Relaxed structures from a DFT study of Si (Fd-3m); in shear on (110) along [1-10]

They can include metastable forms, forms that only their symmetry keeps from distorting, and reference structures, such as a clean host or a free molecule. Many lattices were held, and may come from another functional.

The crystal (Si), relaxed in r2SCAN with its shear strain held at 1.4% and its other strains free:
{"group": "Fddd", "origin": 2, "cell": {"a": 5.402, "b": 5.44, "c": 5.478}, "sites": [["Si", "8a", 0.125, 0.125, 0.125]]}

The crystal (Si), relaxed in r2SCAN with its shear strain held at 3.5% and its other strains free:
{"group": "C2/c", "cell": {"a": 5.342, "b": 5.445, "c": 3.844, "beta": 133.97}, "sites": [["Si", "4e", 0, 0.125, 0.75]]}

The crystal (Si), relaxed in r2SCAN with its shear strain held at 7% and its other strains free:
{"group": "C2/c", "cell": {"a": 5.241, "b": 5.459, "c": 3.836, "beta": 132.89}, "sites": [["Si", "4e", 0, 0.1252, 0.75]]}

The crystal (Si), relaxed in r2SCAN with its shear strain held at 10.5% and its other strains free:
{"group": "C2/c", "cell": {"a": 5.134, "b": 5.482, "c": 3.824, "beta": 131.77}, "sites": [["Si", "4e", 0, 0.1254, 0.75]]}

The crystal (Si), relaxed in r2SCAN with its shear strain held at 14% and its other strains free:
{"group": "C2/c", "cell": {"a": 5.022, "b": 5.517, "c": 3.807, "beta": 130.6}, "sites": [["Si", "4e", 0, 0.1257, 0.75]]}

The crystal (Si), relaxed in r2SCAN with its shear strain held at 17.5% and its other strains free:
{"group": "C2/c", "cell": {"a": 4.904, "b": 5.56, "c": 3.784, "beta": 129.38}, "sites": [["Si", "4e", 0, 0.1261, 0.75]]}

The crystal (Si), relaxed in r2SCAN with its shear strain held at 21% and its other strains free:
{"group": "C2/c", "cell": {"a": 4.781, "b": 5.611, "c": 3.758, "beta": 128.1}, "sites": [["Si", "4e", 0, 0.1265, 0.75]]}

The crystal (Si), relaxed in r2SCAN with its shear strain held at 24.5% and its other strains free:
{"group": "C2/c", "cell": {"a": 4.655, "b": 5.666, "c": 3.732, "beta": 126.81}, "sites": [["Si", "4e", 0, 0.1269, 0.75]]}

The crystal (Si), relaxed in r2SCAN with its shear strain held at 28% and its other strains free:
{"group": "C2/c", "cell": {"a": 4.526, "b": 5.722, "c": 3.705, "beta": 125.5}, "sites": [["Si", "4e", 0, 0.1273, 0.75]]}

The crystal (Si), relaxed in r2SCAN with its shear strain held at 31.5% and its other strains free:
{"group": "C2/c", "cell": {"a": 4.394, "b": 5.784, "c": 3.677, "beta": 124.13}, "sites": [["Si", "4e", 0, 0.1278, 0.75]]}

The crystal (Si), relaxed in r2SCAN with its shear strain held at 38.5% and its other strains free:
{"group": "C2/c", "cell": {"a": 4.126, "b": 5.912, "c": 3.624, "beta": 121.3}, "sites": [["Si", "4e", 0, 0.1286, 0.75]]}

The crystal (Si), relaxed in r2SCAN with its shear strain held at 42% and its other strains free:
{"group": "C2/c", "cell": {"a": 3.987, "b": 5.983, "c": 3.598, "beta": 119.83}, "sites": [["Si", "4e", 0, 0.129, 0.75]]}

The crystal (Si), relaxed in r2SCAN with its shear strain held at 35% and its other strains free:
{"group": "C2/c", "cell": {"a": 4.261, "b": 5.846, "c": 3.651, "beta": 122.73}, "sites": [["Si", "4e", 0, 0.1282, 0.75]]}

The crystal (Si), relaxed in PBEsol with its shear strain held at 1.4% and its other strains free:
{"group": "Fddd", "origin": 2, "cell": {"a": 5.398, "b": 5.436, "c": 5.474}, "sites": [["Si", "8a", 0.125, 0.125, 0.125]]}

The crystal (Si), relaxed in PBEsol with its shear strain held at 3.5% and its other strains free:
{"group": "C2/c", "cell": {"a": 5.338, "b": 5.441, "c": 3.841, "beta": 133.97}, "sites": [["Si", "4e", 0, 0.1251, 0.75]]}

The crystal (Si), relaxed in PBEsol with its shear strain held at 7% and its other strains free:
{"group": "C2/c", "cell": {"a": 5.235, "b": 5.457, "c": 3.832, "beta": 132.9}, "sites": [["Si", "4e", 0, 0.1252, 0.75]]}

The crystal (Si), relaxed in PBEsol with its shear strain held at 10.5% and its other strains free:
{"group": "C2/c", "cell": {"a": 5.125, "b": 5.485, "c": 3.818, "beta": 131.78}, "sites": [["Si", "4e", 0, 0.1255, 0.75]]}

The crystal (Si), relaxed in PBEsol with its shear strain held at 14% and its other strains free:
{"group": "C2/c", "cell": {"a": 5.008, "b": 5.524, "c": 3.798, "beta": 130.61}, "sites": [["Si", "4e", 0, 0.1258, 0.75]]}

The crystal (Si), relaxed in PBEsol with its shear strain held at 17.5% and its other strains free:
{"group": "C2/c", "cell": {"a": 4.885, "b": 5.573, "c": 3.773, "beta": 129.4}, "sites": [["Si", "4e", 0, 0.1261, 0.75]]}

The crystal (Si), relaxed in PBEsol with its shear strain held at 21% and its other strains free:
{"group": "C2/c", "cell": {"a": 4.758, "b": 5.624, "c": 3.747, "beta": 128.16}, "sites": [["Si", "4e", 0, 0.1266, 0.75]]}

The crystal (Si), relaxed in PBEsol with its shear strain held at 24.5% and its other strains free:
{"group": "C2/c", "cell": {"a": 4.627, "b": 5.681, "c": 3.719, "beta": 126.9}, "sites": [["Si", "4e", 0, 0.127, 0.75]]}

The crystal (Si), relaxed in PBEsol with its shear strain held at 35% and its other strains free:
{"group": "C2/c", "cell": {"a": 4.213, "b": 5.874, "c": 3.635, "beta": 122.92}, "sites": [["Si", "4e", 0, 0.1281, 0.75]]}

The crystal (Si), relaxed in PBEsol with its shear strain held at 28% and its other strains free:
{"group": "C2/c", "cell": {"a": 4.491, "b": 5.744, "c": 3.69, "beta": 125.6}, "sites": [["Si", "4e", 0, 0.1274, 0.75]]}

The crystal (Si), relaxed in PBEsol with its shear strain held at 31.5% and its other strains free:
{"group": "C2/c", "cell": {"a": 4.354, "b": 5.807, "c": 3.663, "beta": 124.27}, "sites": [["Si", "4e", 0, 0.1278, 0.75]]}

The crystal (Si), relaxed in RPBE with its shear strain held at 1.4% and its other strains free:
{"group": "Fddd", "origin": 2, "cell": {"a": 5.459, "b": 5.498, "c": 5.536}, "sites": [["Si", "8a", 0.125, 0.125, 0.125]]}

The crystal (Si), relaxed in RPBE with its shear strain held at 3.5% and its other strains free:
{"group": "C2/c", "cell": {"a": 5.399, "b": 5.502, "c": 3.885, "beta": 133.97}, "sites": [["Si", "4e", 0, 0.125, 0.75]]}

The crystal (Si), relaxed in RPBE with its shear strain held at 7% and its other strains free:
{"group": "C2/c", "cell": {"a": 5.296, "b": 5.517, "c": 3.877, "beta": 132.89}, "sites": [["Si", "4e", 0, 0.1252, 0.75]]}

The crystal (Si), relaxed in RPBE with its shear strain held at 10.5% and its other strains free:
{"group": "C2/c", "cell": {"a": 5.188, "b": 5.54, "c": 3.864, "beta": 131.77}, "sites": [["Si", "4e", 0, 0.1254, 0.75]]}

The crystal (Si), relaxed in RPBE with its shear strain held at 14% and its other strains free:
{"group": "C2/c", "cell": {"a": 5.074, "b": 5.574, "c": 3.846, "beta": 130.59}, "sites": [["Si", "4e", 0, 0.1257, 0.75]]}

The crystal (Si), relaxed in RPBE with its shear strain held at 17.5% and its other strains free:
{"group": "C2/c", "cell": {"a": 4.954, "b": 5.62, "c": 3.823, "beta": 129.37}, "sites": [["Si", "4e", 0, 0.126, 0.75]]}

The crystal (Si), relaxed in RPBE with its shear strain held at 21% and its other strains free:
{"group": "C2/c", "cell": {"a": 4.828, "b": 5.67, "c": 3.795, "beta": 128.1}, "sites": [["Si", "4e", 0, 0.1265, 0.75]]}

The crystal (Si), relaxed in RPBE with its shear strain held at 24.5% and its other strains free:
{"group": "C2/c", "cell": {"a": 4.7, "b": 5.723, "c": 3.768, "beta": 126.8}, "sites": [["Si", "4e", 0, 0.1269, 0.75]]}

The crystal (Si), relaxed in RPBE with its shear strain held at 28% and its other strains free:
{"group": "C2/c", "cell": {"a": 4.565, "b": 5.782, "c": 3.739, "beta": 125.49}, "sites": [["Si", "4e", 0, 0.1274, 0.75]]}

The crystal (Si), relaxed in RPBE with its shear strain held at 35% and its other strains free:
{"group": "C2/c", "cell": {"a": 4.287, "b": 5.911, "c": 3.679, "beta": 122.74}, "sites": [["Si", "4e", 0, 0.1282, 0.75]]}

The crystal (Si), relaxed in RPBE with its shear strain held at 38.5% and its other strains free:
{"group": "C2/c", "cell": {"a": 4.146, "b": 5.979, "c": 3.65, "beta": 121.28}, "sites": [["Si", "4e", 0, 0.1287, 0.75]]}

The crystal (Si), relaxed in RPBE with its shear strain held at 31.5% and its other strains free:
{"group": "C2/c", "cell": {"a": 4.427, "b": 5.845, "c": 3.708, "beta": 124.12}, "sites": [["Si", "4e", 0, 0.1278, 0.75]]}
